Relaxed surfaces of BiAuBrK (P-3m1)

Miller indices refer to the conventional cell with roughly a = 5.4 Å, c = 13.1 Å. A slab's termination, or an adsorbate's site, needn't be the most stable one. Unless it was free, the lattice is the bulk crystal's, which may come from another functional.

A (0001) slab (2 Au, 2 Bi, 2 Br and 2 K atoms), relaxed in r2SCAN:
8
Lattice="5.4979 0 0 -2.749 4.7614 0 0 0 26.0248" pbc="T T F"
Br 2.749 1.587 7.783
K 0 3.174 8.856
Au 2.749 1.587 10.346
Bi 2.749 1.587 12.981
Bi 0 3.174 13.044
Au 0 3.174 15.679
K 2.749 1.587 17.169
Br 0 3.174 18.242

A (0001) slab with H2O added as an adsorbate (2 Au, 2 Bi, 2 Br, 2 H, 2 K and 1 O atoms), relaxed in r2SCAN with the first 5 atoms held:
11
Lattice="5.4979 0 0 -2.749 4.7614 0 0 0 26.0248" pbc="T T F"
Br 2.749 1.587 6.533
K 0 3.174 7.606
Au 2.749 1.587 9.096
Bi 2.749 1.587 11.731
Bi 0 3.174 11.794
Au -0.063 3.138 14.427
K 2.649 1.529 15.925
Br -0.171 3.075 16.992
O 2.269 1.31 18.639
H 2.154 0.361 18.762
H 1.39 1.685 18.762

A (0001) slab with H2O added as an adsorbate (2 Au, 2 Bi, 2 Br, 2 H, 2 K and 1 O atoms), relaxed in r2SCAN with the first 5 atoms held:
11
Lattice="5.4979 0 0 -2.749 4.7614 0 0 0 26.0248" pbc="T T F"
Br 2.749 1.587 6.533
K 0 3.174 7.606
Au 2.749 1.587 9.096
Bi 2.749 1.587 11.731
Bi 0 3.174 11.794
Au 0.003 3.159 14.428
K 2.754 1.506 15.975
Br 0.007 3.115 16.996
H -1.977 4.112 18.234
H 1.991 4.115 18.236
O 2.757 4.697 18.171
